Relaxed structures: R-3m RbTbS2(10-11) on Fm-3m Mg2Si(111)

4 cells of RbTbS2(10-11) on 7 of Mg2Si(111), with [01-1-1] along [1-21]; the film is strained by −0.3% and −2.9% in the plane and +0.9% along its normal. The learned potential PET-MAD placed the film on the substrate, for up to three pairs of terminations. DFT then relaxed up to 6 Å on each side of the interface, with the rest of the substrate held and the rest of the film rigid, and the same atoms of each slab alone.

The interface (98 Mg, 24 Rb, 48 S, 49 Si and 24 Tb atoms), relaxed in r2SCAN+rVV10:
243
Lattice="0 7.7426 0 -15.6456 -3.8713 0 0 0 60.48" pbc="T T F"
Mg -11.175 -1.288 6.975
Mg -6.705 -1.288 6.975
Mg -13.41 2.583 6.975
Mg -8.94 2.583 6.975
Mg -4.47 2.584 6.975
Mg 0 2.583 6.975
Mg -2.235 6.455 6.975
Si -13.41 0.001 7.654
Si -8.94 0.001 7.654
Si -4.47 0.001 7.654
Si 0 0.001 7.654
Si -11.175 3.872 7.654
Si -6.705 3.872 7.654
Si -2.235 3.872 7.654
Mg -13.409 -2.58 8.645
Mg -11.174 1.291 8.645
Mg -6.704 1.291 8.645
Mg -2.234 1.291 8.645
Mg -8.939 5.162 8.645
Mg -4.469 5.163 8.645
Mg 0.001 5.162 8.645
Mg -13.409 0 10.424
Mg -8.939 0 10.424
Mg -4.469 0.001 10.424
Mg 0.001 0 10.424
Mg -11.174 3.872 10.424
Mg -6.704 3.872 10.424
Mg -2.234 3.872 10.424
Si -13.41 -2.58 11.357
Si -11.175 1.291 11.357
Si -6.705 1.291 11.357
Si -2.235 1.291 11.357
Si -8.94 5.162 11.357
Si -4.47 5.162 11.357
Si 0.001 5.162 11.357
Mg -11.175 -1.29 12.253
Mg -6.705 -1.29 12.253
Mg -13.411 2.581 12.253
Mg -8.94 2.581 12.253
Mg -4.47 2.581 12.253
Mg 0 2.581 12.253
Mg -2.235 6.452 12.253
Mg -13.411 -2.581 14.078
Mg -11.175 1.29 14.078
Mg -6.705 1.29 14.078
Mg -2.235 1.29 14.078
Mg -8.94 5.162 14.078
Mg -4.47 5.162 14.078
Mg 0 5.162 14.078
Si -11.175 -1.29 14.99
Si -6.705 -1.29 14.99
Si -13.411 2.581 14.99
Si -8.94 2.581 14.99
Si -4.47 2.581 14.99
Si 0 2.581 14.99
Si -2.235 6.452 14.99
Mg -13.411 0 15.903
Mg -8.94 0 15.903
Mg -4.47 0 15.903
Mg 0 0 15.903
Mg -11.175 3.871 15.903
Mg -6.705 3.871 15.903
Mg -2.235 3.871 15.903
Mg -11.175 -1.29 17.728
Mg -6.705 -1.29 17.728
Mg -13.411 2.581 17.728
Mg -8.94 2.581 17.728
Mg -4.47 2.581 17.728
Mg 0 2.581 17.728
Mg -2.235 6.452 17.728
Si -13.411 0 18.64
Si -8.94 0 18.64
Si -4.47 0 18.64
Si 0 0 18.64
Si -11.175 3.871 18.64
Si -6.705 3.871 18.64
Si -2.235 3.871 18.64
Mg -13.411 -2.581 19.553
Mg -11.175 1.29 19.553
Mg -6.705 1.29 19.553
Mg -2.235 1.29 19.553
Mg -8.94 5.162 19.553
Mg -4.47 5.162 19.553
Mg 0 5.162 19.553
Mg -13.411 0 21.378
Mg -8.94 0 21.378
Mg -4.47 0 21.378
Mg 0 0 21.378
Mg -11.175 3.871 21.378
Mg -6.705 3.871 21.378
Mg -2.235 3.871 21.378
Si -13.411 -2.581 22.29
Si -11.175 1.29 22.29
Si -6.705 1.29 22.29
Si -2.235 1.29 22.29
Si -8.94 5.162 22.29
Si -4.47 5.162 22.29
Si 0 5.162 22.29
Mg -11.175 -1.29 23.203
Mg -6.705 -1.29 23.203
Mg -13.411 2.581 23.203
Mg -8.94 2.581 23.203
Mg -4.47 2.581 23.203
Mg 0 2.581 23.203
Mg -2.235 6.452 23.203
Mg -13.411 -2.581 25.028
Mg -11.175 1.29 25.028
Mg -6.705 1.29 25.028
Mg -2.235 1.29 25.028
Mg -8.94 5.162 25.028
Mg -4.47 5.162 25.028
Mg 0 5.162 25.028
Si -15.639 -1.303 25.928
Si -11.168 -1.296 25.935
Si -6.699 -1.281 25.939
Si -8.964 2.569 25.932
Si -4.476 2.566 25.937
Si -13.423 2.588 25.968
Si -2.218 6.473 25.973
Mg -8.948 -0.007 26.839
Mg -6.729 3.873 26.833
Mg -2.238 3.889 26.841
Mg -15.624 -3.855 26.901
Mg -13.409 -0.007 26.868
Mg -4.45 -0.042 26.898
Mg -11.196 3.871 26.904
Mg -0.087 2.584 28.648
Mg -11.147 -1.244 28.664
Mg -6.81 -1.171 28.681
Mg -4.501 2.395 28.658
Mg -13.45 2.522 28.737
Mg -8.958 2.533 28.661
Mg -2.059 6.54 28.791
Mg -4.461 5.152 29.382
Si -6.749 3.862 29.503
Si -2.25 3.871 29.51
Si -13.393 0.027 29.59
Si -8.931 -0.023 29.691
Si -11.204 3.84 29.691
Si -4.496 -0.027 29.766
Si -0.006 0.008 29.917
Mg -13.416 -2.484 30.102
Mg -8.968 5.121 30.307
Mg -11.092 1.194 30.593
Mg -6.757 1.351 30.632
Mg -2.351 1.433 30.671
Mg -0.06 4.833 30.71
Rb -5.338 4.702 32.428
Rb -13.443 2.839 32.483
S -3.018 2.555 32.921
S -14.972 0.022 33.093
S -10.973 1.005 33.109
S -6.942 1.852 33.075
Tb -8.656 0 34.028
Tb -12.593 -0.888 34.109
Tb -4.671 0.836 34.101
Tb -0.789 1.884 34.141
S -10.228 -2.072 34.888
S -6.291 -1.225 34.935
S -14.046 -3.064 34.97
S -2.321 -0.26 35.001
Rb -7.684 3.754 35.577
Rb -3.608 4.678 35.613
Rb -15.431 1.846 35.704
Rb -11.427 2.855 35.704
S -4.99 1.908 36.545
S -12.815 0.024 36.598
S -8.885 0.94 36.551
S -1.075 2.881 36.605
Tb -14.358 -2.098 37.535
Tb -10.442 -1.133 37.486
Tb -6.536 -0.182 37.498
Tb -2.63 0.782 37.507
S -12.014 4.554 38.446
S -8.102 5.522 38.446
S -4.191 6.49 38.446
S -0.279 7.458 38.446
Rb -13.324 1.753 39.249
Rb -9.412 2.721 39.249
Rb -5.501 3.689 39.249
Rb -1.589 4.657 39.249
S -14.635 -1.048 40.053
S -10.723 -0.08 40.053
S -6.812 0.888 40.053
S -2.901 1.856 40.053
Tb -12.28 -2.129 41.004
Tb -8.368 -1.161 41.004
Tb -4.457 -0.193 41.004
Tb -0.545 0.775 41.004
S -13.833 3.566 41.955
S -9.922 4.533 41.955
S -6.01 5.501 41.955
S -2.099 6.469 41.955
Rb -15.143 0.764 42.759
Rb -11.232 1.732 42.759
Rb -7.32 2.7 42.759
Rb -3.409 3.668 42.759
S -12.543 -1.069 43.563
S -8.632 -0.101 43.563
S -4.72 0.867 43.563
S -0.809 1.834 43.563
Tb -14.099 -3.118 44.514
Tb -10.188 -2.15 44.514
Tb -6.276 -1.182 44.514
Tb -2.365 -0.214 44.514
S -11.741 3.544 45.465
S -7.83 4.512 45.465
S -3.919 5.48 45.465
S -0.007 6.448 45.465
Rb -13.052 0.743 46.268
Rb -9.14 1.711 46.268
Rb -5.229 2.679 46.268
Rb -1.317 3.647 46.268
S -14.363 -2.058 47.072
S -10.451 -1.09 47.072
S -6.54 -0.122 47.072
S -2.628 0.846 47.072
Tb -12.023 4.627 48.018
Tb -8.111 5.575 48.008
Tb -4.2 6.563 48.018
Tb -0.289 7.511 48.008
S -13.554 2.493 48.867
S -9.666 3.464 48.879
S -5.731 4.429 48.867
S -1.844 5.399 48.879
Rb -14.912 -0.342 49.873
Rb -10.917 0.659 49.933
Rb -7.09 1.593 49.873
Rb -3.095 2.595 49.933
S -12.284 -2.131 50.633
S -8.38 -1.228 50.577
S -4.461 -0.195 50.633
S -0.557 0.708 50.577
Tb -13.824 3.412 51.326
Tb -6.002 5.348 51.326
Tb -9.875 4.332 51.374
Tb -2.052 6.267 51.374
S -15.407 1.601 52.454
S -11.577 2.632 52.514
S -7.584 3.537 52.454
S -3.754 4.568 52.514
Rb -12.922 -0.086 53.491
Rb -5.099 1.85 53.491

The strained slab of R-3m RbTbS2(10-11) alone (24 Rb, 48 S and 24 Tb atoms), relaxed in r2SCAN+rVV10:
96
Lattice="0 7.7426 0 -15.6456 -3.8713 0 0 0 34.56" pbc="T T F"
Rb -13.472 2.602 6.53
Rb -5.651 4.544 6.541
S -14.818 -0.103 7.528
S -6.997 1.836 7.531
S -10.979 0.92 7.581
S -3.155 2.856 7.581
Tb -12.565 -0.893 8.717
Tb -8.691 0.116 8.676
Tb -4.743 1.044 8.716
Tb -0.868 2.05 8.676
S -14.105 -3.103 9.411
S -6.282 -1.167 9.41
S -10.184 -2.07 9.472
S -2.362 -0.135 9.471
Rb -15.475 1.86 10.118
Rb -7.649 3.797 10.125
Rb -11.478 2.858 10.176
Rb -3.657 4.794 10.175
S -12.84 0.033 11.173
S -8.903 0.998 11.163
S -5.017 1.968 11.174
S -1.081 2.933 11.163
Tb -14.368 -2.109 12.039
Tb -10.457 -1.123 12.044
Tb -6.545 -0.172 12.039
Tb -2.634 0.812 12.044
S -12.026 4.574 12.981
S -8.114 5.542 12.981
S -4.203 6.51 12.981
S -0.291 7.477 12.981
Rb -13.336 1.773 13.784
Rb -9.424 2.741 13.784
Rb -5.513 3.708 13.784
Rb -1.602 4.676 13.784
S -14.647 -1.028 14.588
S -10.736 -0.061 14.588
S -6.824 0.907 14.588
S -2.913 1.875 14.588
Tb -12.292 -2.109 15.539
Tb -8.38 -1.141 15.539
Tb -4.469 -0.174 15.539
Tb -0.558 0.794 15.539
S -13.845 3.585 16.491
S -9.934 4.553 16.491
S -6.023 5.521 16.491
S -2.111 6.489 16.491
Rb -15.156 0.784 17.294
Rb -11.244 1.752 17.294
Rb -7.333 2.719 17.294
Rb -3.421 3.687 17.294
S -12.555 -1.05 18.098
S -8.644 -0.082 18.098
S -4.732 0.886 18.098
S -0.821 1.854 18.098
Tb -14.111 -3.098 19.049
Tb -10.2 -2.13 19.049
Tb -6.289 -1.163 19.049
Tb -2.377 -0.195 19.049
S -11.754 3.564 20
S -7.842 4.532 20
S -3.931 5.5 20
S -0.019 6.467 20
Rb -13.064 0.763 20.803
Rb -9.152 1.731 20.803
Rb -5.241 2.698 20.803
Rb -1.329 3.666 20.803
S -14.375 -2.038 21.607
S -10.464 -1.071 21.607
S -6.552 -0.103 21.607
S -2.641 0.865 21.607
Tb -8.124 5.595 22.543
Tb -0.301 7.53 22.543
Tb -12.035 4.647 22.553
Tb -4.212 6.582 22.553
S -13.566 2.513 23.402
S -9.678 3.483 23.414
S -5.743 4.448 23.402
S -1.856 5.419 23.414
Rb -14.925 -0.323 24.408
Rb -7.102 1.613 24.408
Rb -10.93 0.679 24.468
Rb -3.107 2.614 24.468
S -8.392 -1.208 25.113
S -0.57 0.727 25.113
S -12.296 -2.111 25.168
S -4.473 -0.176 25.168
Tb -13.837 3.432 25.861
Tb -9.887 4.351 25.91
Tb -6.014 5.367 25.861
Tb -2.064 6.287 25.91
S -15.419 1.621 26.989
S -11.589 2.652 27.049
S -7.597 3.557 26.989
S -3.766 4.587 27.049
Rb -12.934 -0.066 28.026
Rb -5.112 1.869 28.026
